Relaxed structures: amorphous SiO2/HfO2 with an oxide layer of 75% Rb and 25% La

Each slab has the added oxide between SiO2 below and HfO2 above. Learned potentials melted, quenched and relaxed it. DFT then relaxed only its middle, for up to 12 steps.

A slab (Hf24La2O102Rb6Si24), relaxed in r2SCAN:
158
Lattice="10.5 0 0 0 10.5 0 0 0 29" pbc="T T F"
O 2.196 9.582 5.092
O 3.457 1.497 5.231
O 4.907 9.695 5.25
O 2.229 6.995 5.377
O 3.56 4.339 5.474
O 10.252 8.343 5.607
Si 3.481 10.419 5.662
Si 1.383 8.343 5.81
O 7.583 8.795 5.862
Si 2.72 5.62 6.14
Si 3.714 2.834 6.161
Si 6.082 9.27 6.327
O 9.355 0.16 6.447
O 10.402 2.577 6.372
O 1.267 4.969 6.461
Si 9.071 9.065 6.518
O 5.261 2.635 6.681
O 6.335 0.138 7.142
Si 0.986 3.529 7.135
Si 9.438 1.567 7.228
O 5.471 8.047 7.19
O 2.467 2.821 7.258
O 3.37 10.364 7.302
O 7.912 2.169 7.38
Rb 7.342 5.105 7.369
O 3.667 6.087 7.387
O 1.453 8.596 7.416
Si 6.341 1.71 7.497
O 9.073 8.654 8.106
Si 4.519 7.212 8.199
Si 2.511 9.425 8.32
O 0.241 3.894 8.509
O 10.253 1.353 8.621
O 9.43 6.233 8.847
O 3.45 8.221 8.91
O 5.91 1.867 9.044
O 5.561 6.471 9.217
O 1.765 10.317 9.387
Si 9.208 7.854 9.463
Si 10.128 4.93 9.596
Si 0.224 0.156 9.845
O 7.763 7.723 10.179
O 10.126 9.053 10.151
O 8.808 4.245 10.298
O 5.79 10.115 10.536
Si 5.828 1.228 10.556
O 0.715 5.556 10.594
Si 6.4 6.939 10.596
O 0.165 0.947 11.168
O 4.453 1.758 11.269
O 7.136 1.679 11.368
O 6.886 5.63 11.417
O 5.308 7.75 11.433
O 0.519 3.393 11.799
Si 8.237 4.749 11.763
Si 5.565 9.306 11.995
Si 0.58 4.977 12.174
Si 3.662 1.012 12.55
O 2.1 1.259 12.521
O 9.481 5.506 12.485
O 4.106 9.933 12.503
Si 0.471 1.917 12.574
Si 7.82 2.005 12.82
O 7.695 3.657 12.8
Rb 4.095 4.393 12.755
O 9.315 1.535 12.97
O 6.726 9.284 13.024
O 1.638 5.542 13.16
O 4.308 1.721 13.876
O 6.968 1.518 14.089
O 0.69 2.542 14.112
Rb 0.435 7.999 14.278
Si 5.554 1.447 14.968
Rb 6.058 7.793 15.236
O 0.391 0.14 15.265
Si 0.471 1.742 15.536
O 5.398 10.46 15.529
Rb 8.455 4.75 15.749
Rb 2.169 4.957 15.953
La 8.408 10.337 15.994
O 5.586 2.599 16.06
O 8.88 8.16 16.146
La 2.983 10.242 16.136
O 9.528 2.187 16.189
O 2.359 8.109 16.205
O 1.871 2.089 16.309
O 7.557 1.128 17.837
O 3.788 1.164 17.942
O 0.369 6.47 17.855
O 7.238 6.465 17.939
O 3.996 6.491 17.996
O 7.257 9.022 18.016
O 0.394 3.74 18.087
O 3.838 3.692 18.074
O 7.414 3.667 18.066
O 0.372 8.994 18.074
O 3.974 9.04 18.061
O 0.375 1.193 18.192
Hf 5.607 2.482 18.193
Hf 2.098 7.688 18.213
Hf 9.146 7.689 18.166
Hf 2.1 2.39 18.431
Hf 9.185 2.398 18.401
Hf 5.625 7.629 18.567
Hf 0.366 5.118 19.547
O 5.666 0.996 19.623
Hf 3.872 5.066 19.573
Hf 7.381 5.059 19.562
Hf 0.374 10.283 19.621
Hf 7.392 10.344 19.56
Hf 3.898 10.358 19.602
O 2.127 6.188 19.678
O 9.101 6.2 19.655
O 2.167 0.95 19.884
O 9.085 0.97 19.878
O 9.086 8.914 19.943
O 5.625 3.684 19.95
O 9.128 3.697 20.036
O 5.64 6.217 19.963
O 2.159 8.914 19.968
O 2.136 3.696 20.054
O 5.632 8.967 20.083
O 0.379 4.829 21.709
O 3.878 4.828 21.71
O 7.381 4.83 21.709
O 0.379 10.077 21.691
O 3.876 10.076 21.691
O 7.378 10.077 21.693
O 0.381 2.306 21.9
O 3.883 2.303 21.899
O 7.382 2.306 21.901
O 0.379 7.551 21.892
O 3.88 7.551 21.894
O 7.38 7.551 21.893
Hf 2.132 3.42 22.196
Hf 5.631 3.42 22.196
Hf 9.131 3.421 22.195
Hf 2.13 8.668 22.176
Hf 5.631 8.668 22.175
Hf 9.131 8.667 22.176
Hf 0.381 0.831 23.279
Hf 3.881 0.83 23.279
Hf 7.382 0.831 23.28
Hf 0.38 6.087 23.289
Hf 3.88 6.088 23.29
Hf 7.38 6.088 23.29
O 2.131 10.043 23.644
O 5.629 10.042 23.643
O 9.133 10.04 23.644
O 2.132 1.981 23.715
O 5.633 1.98 23.718
O 9.131 1.98 23.718
O 2.128 4.795 23.664
O 5.63 4.796 23.664
O 9.129 4.795 23.665
O 2.129 7.237 23.709
O 5.63 7.238 23.711
O 9.13 7.237 23.711

A slab (Hf24La2O102Rb6Si24), relaxed in r2SCAN:
158
Lattice="10.5 0 0 0 10.5 0 0 0 29" pbc="T T F"
O 2.8 1.732 5.189
O 3.78 4.45 5.282
O 2.109 9.531 5.421
O 5.702 6.305 5.537
O 2.849 6.98 5.614
Si 4.111 5.93 5.933
Si 3.501 2.99 5.971
O 8.087 7.658 6.007
Si 2.239 0.499 6.119
O 0.204 7.961 6.319
Si 1.842 8.138 6.263
O 8.111 5.045 6.41
Si 7.133 6.383 6.409
O 0.777 1.049 6.546
O 4.866 2.257 6.461
O 9.102 10.183 6.524
O 8.94 2.442 6.834
Si 9.228 8.556 6.777
Si 9.775 1.052 7.133
O 2.535 3.349 7.236
O 3.264 0.193 7.4
Si 8.142 3.76 7.435
O 4.159 5.885 7.556
O 6.579 3.515 7.713
O 2.259 8.384 7.832
Si 5.511 2.351 7.935
O 6.653 6.576 7.951
O 4.837 8.443 7.965
Si 3.508 9.333 8.294
Si 5.133 6.892 8.4
O 8.918 8.432 8.367
O 6.283 1.079 8.581
O 9.939 0.973 8.753
Si 2.794 3.078 8.805
O 8.663 4.085 8.945
O 4.367 2.756 9.004
O 2.016 1.694 9.069
Si 8.351 8.392 9.835
O 3.548 10.017 9.79
O 4.758 6.78 9.926
O 6.919 9.245 9.899
Si 6.583 0.358 10.019
O 2.38 4.063 9.999
Si 2.392 0.663 10.244
O 8.37 6.77 10.245
Rb 1.411 6.859 10.188
Si 10.165 0.361 10.31
Si 8.394 5.027 10.291
O 1.178 10.107 10.337
O 9.331 9.387 10.671
O 7.717 1.197 10.875
O 6.956 4.579 10.9
O 9.691 4.741 11.238
O 5.529 0.567 11.305
O 10.3 1.464 11.392
O 2.829 1.721 11.44
Si 2.793 3.381 11.464
O 4.271 3.932 11.809
Rb 4.754 8.516 11.905
Si 5.867 4.282 12.111
Si 6.738 1.306 12.223
O 1.677 4.031 12.432
Si 0.041 4.45 12.646
O 6.41 2.809 12.707
Rb 7.995 7.248 13.018
O 5.826 5.52 13.098
O 0.268 6.037 13.133
O 7.169 0.35 13.466
O 9.92 3.537 13.737
Rb 10.195 0.732 13.878
La 3.733 6.167 14.32
O 0.334 8.244 14.579
Si 0.184 6.605 14.688
O 3.146 8.708 14.916
Si 7.095 10.216 15.038
O 7.935 8.854 15.148
O 9.202 6.336 15.279
O 5.484 9.969 15.266
Rb 7.834 3.88 15.432
Rb 1.794 3.231 15.505
O 1.49 6.075 15.501
O 4.45 4.832 15.639
Si 4.413 8.873 15.941
O 7.656 0.862 16.04
O 5.024 7.38 15.991
O 1.599 0.299 16.162
Hf 1.394 8.847 16.159
Hf 8.434 7.532 16.796
O 7.095 6.264 17.245
O 4.036 9.621 17.348
Hf 5.145 5.617 17.405
O 10.463 7.439 17.373
O 2.566 7.746 17.408
O 5.995 3.782 17.482
O 0.158 4.58 17.587
La 5.26 1.125 17.664
O 3.111 2.053 17.691
O 7.251 9.277 17.662
O 10.372 9.816 17.69
Hf 8.602 0.463 17.939
O 3.207 4.981 17.908
O 10.084 1.894 18.011
Hf 1.474 6.025 18.006
Hf 1.42 0.947 18.124
O 7.385 1.748 18.712
O 5.012 7.341 18.887
O 8.556 7.523 19.107
Hf 10.368 3.575 19.238
Hf 3.37 8.575 19.179
Hf 3.307 3.426 19.29
Hf 6.682 3.529 19.348
Hf 10.29 8.507 19.316
Hf 6.662 8.392 19.362
O 1.796 10.032 19.53
O 1.537 2.338 19.607
O 4.962 2.287 19.581
O 1.525 7.435 19.592
O 8.544 4.385 19.717
O 5.114 4.841 19.728
O 5.125 9.812 19.721
O 1.482 4.832 19.777
O 8.739 10.051 19.765
O 3.334 3.581 21.403
O 6.834 3.58 21.405
O 10.334 3.582 21.406
O 3.335 8.83 21.403
O 6.834 8.83 21.404
O 10.333 8.832 21.403
O 3.335 0.857 21.599
O 6.835 0.858 21.601
O 10.334 0.858 21.6
O 3.335 6.108 21.601
O 6.836 6.107 21.6
O 10.336 6.109 21.597
Hf 1.584 4.995 21.888
Hf 5.084 4.995 21.888
Hf 8.585 4.995 21.888
Hf 1.583 10.245 21.885
Hf 5.085 10.245 21.888
Hf 8.583 10.246 21.888
Hf 3.335 2.331 22.986
Hf 6.834 2.332 22.989
Hf 10.335 2.331 22.989
Hf 3.335 7.581 22.988
Hf 6.836 7.58 22.988
Hf 10.335 7.58 22.986
O 1.584 1.185 23.411
O 5.084 1.185 23.412
O 8.585 1.187 23.413
O 1.587 3.626 23.36
O 5.08 3.626 23.361
O 8.581 3.627 23.363
O 1.583 6.435 23.413
O 5.085 6.435 23.413
O 8.587 6.434 23.413
O 1.583 8.876 23.359
O 5.084 8.875 23.361
O 8.583 8.875 23.361

A slab (Hf24La2O102Rb6Si24), relaxed in r2SCAN:
158
Lattice="10.5 0 0 0 10.5 0 0 0 30" pbc="T T F"
O 2.996 5.014 5.447
O 5.366 3.873 5.848
O 5.246 6.572 5.788
Si 4.455 5.193 6.15
O 0.257 4.085 6.411
O 7.318 8.254 6.382
Si 1.819 4.564 6.514
O 7.016 1.911 6.587
O 10.146 8.079 6.736
Si 5.887 7.631 6.872
O 3.101 0.407 6.968
O 2.465 3.141 7.036
Si 5.922 2.995 7.108
O 4.772 8.794 7.125
O 1.563 6.036 7.178
Si 8.675 8.676 7.22
O 8.685 10.321 7.269
Si 8.118 1.306 7.621
Si 0.922 7.451 7.617
O 2.119 8.527 7.554
Si 3.167 1.871 7.716
O 9.255 2.443 7.732
Si 3.418 9.474 7.701
O 4.248 5.209 7.808
O 4.739 2.2 7.864
Si 10.026 3.853 7.865
O 6.521 4.073 8.199
O 6.17 6.789 8.246
O 9.201 5.213 8.265
O 8.483 7.932 8.646
Si 5.619 5.339 8.718
O 7.323 1.287 9.035
O 0.644 3.569 9.019
O 0.328 7.123 9.11
O 2.486 1.594 9.171
Si 9.276 6.598 9.164
O 3.622 9.763 9.304
O 9.226 10.377 10.151
Si 3.121 0.529 10.278
O 5.202 5.265 10.252
Si 7.913 0.748 10.425
Si 1.198 3.827 10.55
O 8.533 5.998 10.458
O 2.809 4.016 10.599
O 6.753 10.367 11.149
O 4.21 1.162 11.313
O 2.117 10.281 11.275
O 8.366 2.015 11.37
O 0.568 2.532 11.354
Si 4.128 4.686 11.355
O 0.626 5.119 11.395
O 1.499 7.624 11.43
La 0.087 9.481 11.58
O 7.169 7.782 11.659
Si 8.207 6.59 11.914
Si 9.711 2.328 12.208
O 4.91 3.507 12.151
O 3.766 5.905 12.321
Si 0.722 6.491 12.268
O 9.672 7.176 12.342
La 3.579 8.227 12.343
Si 6.849 9.245 12.306
Si 4.333 2.069 12.714
O 7.692 5.54 13.015
O 9.51 3.619 13.114
O 8.253 9.571 13.091
O 9.957 1.021 13.21
O 5.583 9.075 13.223
O 3.062 2.297 13.613
O 5.556 1.442 13.707
O 1.163 6.586 13.795
Si 8.389 4.411 14.011
Si 9.039 0.009 14.151
O 7.197 3.34 14.293
O 2.814 8.745 14.405
Si 6.622 1.932 14.829
O 10.087 9.5 14.826
Rb 4.782 4.86 14.873
O 7.907 0.849 14.967
Rb 1.269 4.227 14.967
O 9.095 4.934 15.288
Hf 1.208 8.198 15.358
Rb 5.136 8.772 15.905
Rb 3.07 0.988 15.957
Rb 8.436 7.316 16.071
O 6.028 2.156 16.313
O 1.15 6.621 16.544
O 6.04 6.284 16.695
Rb 9.341 2.579 16.866
O 1.568 9.388 16.89
Hf 5.995 2.494 18.408
O 10.028 4.618 18.378
Hf 0.76 6.147 18.449
O 9.9 7.889 18.422
O 10.155 0.558 18.478
O 4.752 0.738 18.464
O 5.022 4.31 18.484
O 7.217 8.115 18.472
Hf 5.916 6.348 18.558
O 4.709 8.085 18.558
Hf 0.769 9.425 18.722
O 7.327 0.872 18.755
O 2.4 5.157 18.84
O 7.61 3.425 18.899
Hf 6.198 9.705 19.134
O 1.729 7.63 19.473
O 2.51 2.591 19.805
O 7.549 6.024 19.842
O 2.426 9.946 19.772
Hf 8.963 0.751 20.038
Hf 3.643 4.255 19.987
Hf 8.938 4.406 19.995
Hf 8.663 7.786 20.036
Hf 3.563 1.022 20.117
Hf 3.492 8.041 20.125
O 5.061 2.55 20.472
O 4.56 6.194 20.462
O 10.074 6.17 20.529
O 7.611 9.571 20.508
O 9.751 2.573 20.565
O 10.122 9.551 20.562
O 4.833 9.656 20.636
O 3.631 0.88 22.212
O 8.883 0.88 22.201
O 3.633 4.359 22.21
O 8.883 4.358 22.202
O 3.645 7.869 22.207
O 8.896 7.869 22.197
O 0.913 0.871 22.407
O 6.16 0.871 22.406
O 0.913 4.364 22.408
O 6.162 4.364 22.406
O 0.923 7.867 22.398
O 6.171 7.868 22.395
Hf 5.044 2.618 22.698
Hf 10.296 2.617 22.691
Hf 5.057 6.117 22.689
Hf 10.309 6.115 22.684
Hf 5.056 9.618 22.69
Hf 10.309 9.618 22.682
Hf 2.386 0.868 23.798
Hf 7.639 0.869 23.79
Hf 2.388 4.364 23.797
Hf 7.639 4.364 23.79
Hf 2.394 7.866 23.791
Hf 7.646 7.867 23.782
O 1.239 2.617 24.221
O 3.682 2.619 24.179
O 6.491 2.619 24.219
O 8.933 2.619 24.17
O 1.249 6.12 24.215
O 3.69 6.116 24.161
O 6.501 6.122 24.211
O 8.941 6.116 24.153
O 1.249 9.614 24.214
O 3.69 9.62 24.163
O 6.502 9.615 24.212
O 8.941 9.62 24.151

A slab (Hf24La2O102Rb6Si24), relaxed in r2SCAN:
158
Lattice="10.5 0 0 0 10.5 0 0 0 30" pbc="T T F"
O 10.183 8.895 5.465
O 0.717 1.18 5.688
O 9.416 6.224 5.736
O 10.373 3.712 5.814
O 7.665 4.291 6.085
O 4.187 0.811 6.183
O 5.076 3.48 6.228
Si 9.2 7.764 6.231
Si 0.645 10.102 6.16
O 7.568 8.087 6.285
O 2.205 9.547 6.316
O 2.51 2.918 6.365
Si 9.216 4.729 6.39
Si 0.905 2.618 6.491
O 4.89 8.663 6.638
Si 3.995 2.358 6.757
Si 6.223 4.49 6.833
O 5.842 6.102 6.795
Si 3.746 9.859 6.856
Si 6.169 7.696 7.093
O 10.27 10.38 7.493
O 9.73 7.758 7.766
O 9.373 4.705 8.02
O 0.59 2.769 8.111
O 4.166 2.169 8.377
O 6.368 3.982 8.361
Si 9.988 9.17 8.507
O 3.679 10.112 8.476
O 6.127 0.39 8.658
O 6.428 7.874 8.717
Si 10.389 3.931 9.032
Si 4.596 0.791 9.139
O 0.977 9.071 9.127
O 8.571 9.499 9.184
O 1.053 5.029 9.289
Si 7.511 0.181 9.566
O 8.348 1.557 9.607
O 2.756 7.113 9.833
Si 6.175 4.311 9.909
O 6.769 5.757 10.199
Si 6.574 7.331 10.254
Si 1.69 8.302 10.325
O 9.709 3.537 10.429
O 4.612 4.29 10.35
Si 1.725 5.944 10.394
O 4.542 1.033 10.73
Si 8.446 2.547 10.905
O 7.02 3.346 10.876
O 0.736 7.115 11.026
O 7.911 7.756 11.078
O 7.261 10.248 11.111
O 5.319 7.698 11.247
O 2.183 9.537 11.219
O 2.282 4.886 11.49
Si 3.812 4.393 11.749
Si 8.063 9.1 11.982
Si 4.596 1.446 12.343
O 8.774 2.037 12.341
O 3.768 2.933 12.443
O 9.616 9.254 12.45
O 4.429 5.613 12.638
Si 4.67 7.246 12.678
Rb 0.918 2.013 12.807
Si 2.631 9.533 12.777
Rb 9.733 5.502 12.877
O 3.287 8.057 12.93
O 3.541 0.351 13.027
O 5.91 1.557 13.165
O 7.201 9.106 13.316
O 1.361 9.726 13.739
O 5.455 7.492 14.033
Si 10.382 8.917 13.967
Rb 6.665 4.681 14.117
O 0.249 7.426 14.316
La 8.049 0.936 14.478
Si 6.766 8.27 14.697
O 7.783 7.087 14.987
O 9.528 9.621 15.092
O 10.226 1.801 15.191
O 10.015 4.761 15.48
O 6.601 9.56 15.645
O 7.678 2.789 15.713
Rb 2.707 7.191 15.831
Rb 2.886 1.604 16.002
Hf 9.708 3.116 16.521
La 9.384 6.589 16.578
O 5.78 4.903 16.737
O 5.135 7.907 16.826
Hf 6.521 3.186 17.302
O 6.319 1.153 17.53
Rb 0.239 10.193 17.51
Hf 5.863 9.648 17.631
O 8.297 4.36 17.692
O 0.883 3.047 17.804
O 3.547 5.821 17.911
O 0.779 5.859 18.017
O 9.062 1.818 18.127
O 4.037 3.034 18.092
Hf 5.387 6.39 18.059
O 7.534 6.766 18.193
O 4.037 10.356 18.266
Hf 2.321 4.459 18.6
O 7.578 9.711 18.777
O 9.726 8.193 18.884
O 2.173 8.294 19.244
O 6.721 3.043 19.342
O 5.521 8.3 19.346
Hf 7.653 1.163 19.458
Hf 3.967 1.774 19.634
Hf 7.895 4.719 19.612
Hf 0.19 2.28 19.729
Hf 0.707 7.006 19.653
Hf 7.905 7.902 19.712
Hf 3.748 9.146 19.925
O 2.236 2.909 19.967
O 6.144 5.725 20.07
O 2.588 0.37 20.238
O 5.675 0.632 20.231
O 2.142 5.636 20.23
O 9.234 6.174 20.244
O 9.486 0.654 20.261
O 9.42 3.557 20.258
O 0.614 1.937 21.832
O 4.108 1.935 21.83
O 7.607 1.932 21.831
O 0.618 7.187 21.829
O 4.106 7.185 21.829
O 7.611 7.181 21.826
O 0.608 4.658 22.023
O 4.105 4.657 22.027
O 7.607 4.655 22.023
O 0.61 9.908 22.029
O 4.109 9.908 22.03
O 7.608 9.905 22.024
Hf 2.359 0.523 22.316
Hf 5.857 0.521 22.315
Hf 9.357 0.519 22.316
Hf 2.357 5.774 22.313
Hf 5.855 5.769 22.309
Hf 9.356 5.77 22.311
Hf 0.608 3.186 23.416
Hf 4.104 3.184 23.416
Hf 7.605 3.183 23.415
Hf 0.611 8.435 23.417
Hf 4.109 8.433 23.415
Hf 7.608 8.431 23.413
O 2.358 1.893 23.788
O 5.856 1.888 23.788
O 9.354 1.888 23.787
O 2.354 4.335 23.842
O 5.856 4.329 23.837
O 9.356 4.33 23.838
O 2.358 7.141 23.789
O 5.859 7.136 23.782
O 9.359 7.138 23.782
O 2.36 9.583 23.846
O 5.86 9.578 23.84
O 9.356 9.58 23.841

A slab (Hf24La2O102Rb6Si24), relaxed in r2SCAN:
158
Lattice="10.5 0 0 0 10.5 0 0 0 29" pbc="T T F"
O 1.71 0.561 5.014
O 2.025 3.406 5.141
O 2.77 6.049 5.404
O 9.518 6.581 5.394
O 8.828 3.955 5.453
O 4.935 7.755 5.517
O 2.35 8.626 5.522
O 10.242 9.147 5.488
Si 1.447 2 5.735
O 10.325 1.927 5.858
Si 1.227 9.735 5.857
O 7.623 1.511 5.963
Si 3.375 7.465 5.972
Si 2.111 4.739 6.118
O 7.717 8.217 6.068
Si 8.882 2.516 6.23
Si 9.522 5.212 6.236
Si 9.323 7.994 6.176
Si 6.15 8.318 6.488
O 0.576 4.932 6.616
O 5.924 9.937 6.581
Si 6.875 0.625 7.129
O 2.175 1.933 7.192
O 3.033 4.495 7.413
O 1.116 10.161 7.447
O 8.635 5.38 7.604
O 3.365 7.484 7.598
O 9.944 7.774 7.682
O 8.842 2.826 7.827
O 5.944 7.46 7.868
O 8.086 10.448 7.974
O 5.98 1.523 8.121
Si 1.67 0.915 8.344
Si 8.258 4.146 8.579
Si 4.543 7.228 8.687
O 6.67 3.954 8.802
Si 3.357 4.408 8.961
O 2.905 0.162 9.099
Si 5.773 2.68 9.21
O 4.244 3.098 9.205
Si 0.007 8.124 9.187
O 4.189 5.757 9.332
O 1.591 8.341 9.435
O 0.874 1.781 9.46
Si 8.321 10.082 9.551
O 9.822 9.52 9.674
O 4.186 8.378 9.8
O 2.119 4.119 9.989
O 9.025 4.246 9.96
O 7.226 9.01 10.027
Si 2.821 9.272 9.96
O 10.063 6.93 10.182
O 8.299 0.893 10.54
Si 1.48 2.738 10.648
O 6.104 2.272 10.743
O 6.247 6.668 11.179
Si 6.939 8.057 11.352
Si 9.361 4.007 11.496
O 2.609 9.746 11.484
Si 7.394 1.758 11.565
O 2.542 1.953 11.555
O 0.277 3.239 11.613
Si 9.838 7.001 11.813
O 8.44 7.853 12.028
Rb 4.048 5.535 12.148
O 8.219 3.042 12.163
O 9.372 5.424 12.254
O 6.078 9.019 12.363
Si 2.795 0.568 12.468
O 0.486 7.497 12.731
O 4.417 0.588 12.757
O 6.98 0.932 12.881
Si 5.766 10.331 13.231
Rb 9.66 10.065 13.498
O 1.917 0.488 13.767
La 7.461 6.06 14.156
O 8.268 7.929 14.786
O 5.75 10.033 14.789
Rb 3.258 8.779 15.175
O 5.649 7.041 15.268
Rb 7.292 2.395 15.515
Rb 0.267 7.707 15.596
Rb 1.377 2.728 15.745
O 8.573 5.183 15.792
Hf 6.857 8.662 15.992
O 8.176 10.274 16.228
O 6.793 4.211 17.607
O 2.869 4.297 17.646
La 4.896 5.65 17.596
O 7.127 7.067 17.631
O 6.062 9.319 17.706
O 10.264 1.577 17.844
O 10.348 4.276 17.758
Hf 8.514 5.423 17.826
O 2.826 6.965 17.763
O 3.145 1.584 17.928
O 3.121 9.628 17.875
O 10.358 9.553 17.863
O 6.624 1.424 17.994
O 10.196 6.783 17.954
Hf 8.599 0.336 18.067
Hf 1.443 0.256 18.431
Hf 4.828 0.306 18.427
Hf 1.387 5.528 18.369
Hf 6.674 3.007 19.335
Hf 10.151 2.985 19.412
Hf 3.183 3.051 19.38
O 4.908 4.088 19.397
Hf 6.651 8.132 19.413
Hf 3.148 8.194 19.413
Hf 10.102 8.176 19.42
O 8.325 9.368 19.4
O 8.445 4.141 19.482
O 4.934 6.903 19.668
O 8.479 1.632 19.819
O 1.426 4.137 19.807
O 1.426 9.352 19.819
O 1.385 1.613 19.898
O 4.877 1.657 19.921
O 1.408 6.862 19.922
O 8.368 6.877 19.872
O 4.837 9.428 19.854
O 3.148 2.771 21.542
O 6.648 2.779 21.547
O 10.142 2.775 21.536
O 3.156 8.02 21.537
O 6.663 8.027 21.541
O 10.147 8.021 21.532
O 3.155 0.244 21.729
O 6.653 0.248 21.736
O 10.149 0.247 21.726
O 3.153 5.492 21.738
O 6.652 5.499 21.744
O 10.152 5.493 21.734
Hf 1.401 1.36 22.015
Hf 4.903 1.363 22.028
Hf 8.401 1.367 22.021
Hf 1.402 6.606 22.019
Hf 4.903 6.611 22.026
Hf 8.405 6.614 22.023
Hf 3.149 4.021 23.13
Hf 6.65 4.028 23.134
Hf 10.148 4.022 23.125
Hf 3.154 9.274 23.12
Hf 6.658 9.276 23.126
Hf 10.153 9.275 23.116
O 1.393 2.726 23.491
O 4.896 2.729 23.503
O 8.401 2.733 23.499
O 1.402 7.978 23.485
O 4.908 7.979 23.496
O 8.412 7.982 23.498
O 1.404 10.42 23.54
O 4.903 10.42 23.55
O 8.406 10.426 23.548
O 1.4 5.169 23.553
O 4.897 5.172 23.558
O 8.402 5.177 23.555

A slab (Hf24La2O102Rb6Si24), relaxed in r2SCAN:
158
Lattice="10.5 0 0 0 10.5 0 0 0 30" pbc="T T F"
O 8.546 9.016 5.404
O 9.991 1.163 5.601
O 8.214 6.169 5.634
O 1.482 3.083 6.029
O 9.409 3.753 6.047
O 6.736 4.058 6.23
Si 7.879 7.685 6.168
Si 9.007 10.452 6.156
O 2.165 5.665 6.313
O 6.249 7.796 6.323
O 7.59 0.715 6.372
Si 10.462 2.546 6.39
Si 8.198 4.75 6.476
O 4.088 3.887 6.65
O 3.49 7.952 6.616
Si 2.477 4.132 6.797
O 5.176 10.099 6.839
Si 4.969 8.501 7.061
Si 2.273 7.023 7.211
Si 5.566 3.624 7.278
O 0.841 7.789 7.26
Si 6.334 0.602 7.391
O 9.816 9.944 7.481
O 5.664 2.043 7.591
O 8.616 7.689 7.605
O 10.492 2.224 7.973
Si 10.016 8.405 7.981
O 8.33 4.993 8.093
O 2.137 4.033 8.382
O 4.992 8.235 8.65
O 5.89 4.426 8.677
O 2.608 6.528 8.736
O 6.987 0.029 8.756
Si 7.31 4.896 9.357
Si 0.067 1.724 9.51
Si 1.971 5.185 9.499
O 10.189 8.296 9.551
O 1.304 0.707 9.792
O 9.169 1.028 9.803
O 0.374 5.317 9.966
Si 7.756 0.381 10.128
O 8.273 3.784 10.105
Si 4.411 8.864 10.082
O 2.739 8.969 10.222
O 7.42 6.18 10.321
O 4.778 10.449 10.308
O 0.15 2.914 10.637
O 4.511 2.643 10.692
Si 9.752 4.267 10.661
O 2.831 4.771 10.81
O 8.171 9.508 10.879
Si 1.764 10.107 10.906
O 6.833 1.328 11.043
Si 9.59 8.758 10.973
Si 5.222 1.247 11.199
O 5.039 7.865 11.163
O 0.386 9.503 11.599
Si 3.675 3.656 11.694
Si 8.149 6.32 11.798
O 9.295 7.474 11.881
O 9.185 5.026 12.02
O 2.48 0.165 12.211
O 2.655 2.712 12.555
Rb 1.706 6.947 12.594
O 4.647 4.413 12.723
Si 5.601 7.716 12.726
O 4.793 1.175 12.758
O 6.947 6.684 12.777
Si 3.197 1.276 13.184
O 5.847 9.127 13.333
O 4.433 6.879 13.469
Si 4.252 5.341 14.072
O 2.68 5.277 14.399
O 2.988 0.993 14.7
Rb 0.777 3.394 14.926
Rb 0.671 10.008 15.207
O 5.084 5.112 15.403
La 5.408 10.167 15.436
O 7.56 9.628 15.688
O 9.461 1.543 15.925
Rb 7.476 3.673 15.911
Rb 8.338 7.186 16.536
O 6.338 1.405 16.806
O 0.666 5.557 16.776
La 3.068 5.93 16.848
Hf 8.352 0.367 16.983
O 4.833 8.642 17.007
O 9.828 9.545 17.639
Rb 0.664 1.882 18.184
O 2.312 4.258 18.494
O 6.993 3.713 18.738
Hf 0.557 5.384 18.737
O 4.371 6.472 18.7
O 1.82 7.155 18.701
O 7.063 10.002 18.668
O 8.261 1.572 18.77
Hf 6.043 1.726 18.776
Hf 5.527 8.685 18.846
O 1.826 10.103 18.752
O 6.834 6.982 18.914
O 9.703 6.869 19.13
Hf 0.439 8.691 19.099
O 4.609 0.304 19.175
O 4.656 3.212 19.285
O 9.826 4.006 19.301
Hf 5.759 5.129 19.479
Hf 8.423 3.137 20.31
Hf 3 3.642 20.334
Hf 2.986 10.367 20.296
Hf 8.243 0.095 20.401
Hf 3.062 6.915 20.381
Hf 8.173 7.236 20.416
O 4.182 8.587 20.355
O 9.459 8.982 20.449
O 2.257 1.778 20.665
O 6.775 1.671 20.808
O 1.63 5.295 20.766
O 9.52 1.587 20.868
O 4.29 5.237 20.882
O 7.246 5.28 20.854
O 1.683 8.649 20.868
O 6.922 8.766 20.88
O 2.865 3.484 22.496
O 8.116 3.485 22.503
O 2.867 6.982 22.494
O 8.118 6.981 22.502
O 2.866 10.48 22.494
O 8.119 10.482 22.503
O 0.337 3.486 22.691
O 5.59 3.488 22.694
O 0.34 6.986 22.693
O 5.591 6.988 22.696
O 0.339 10.487 22.694
O 5.591 10.489 22.694
Hf 1.453 1.738 22.979
Hf 6.705 1.738 22.986
Hf 1.454 5.236 22.979
Hf 6.706 5.237 22.988
Hf 1.455 8.736 22.979
Hf 6.706 8.738 22.987
Hf 4.118 3.486 24.08
Hf 9.371 3.486 24.085
Hf 4.118 6.986 24.081
Hf 9.37 6.986 24.085
Hf 4.118 10.486 24.079
Hf 9.371 10.486 24.086
O 2.823 1.735 24.449
O 0.016 1.737 24.507
O 5.264 1.737 24.507
O 8.075 1.738 24.459
O 0.018 5.235 24.506
O 2.825 5.238 24.451
O 5.265 5.236 24.508
O 8.076 5.238 24.461
O 0.017 8.737 24.506
O 2.825 8.734 24.452
O 5.265 8.739 24.507
O 8.077 8.734 24.46
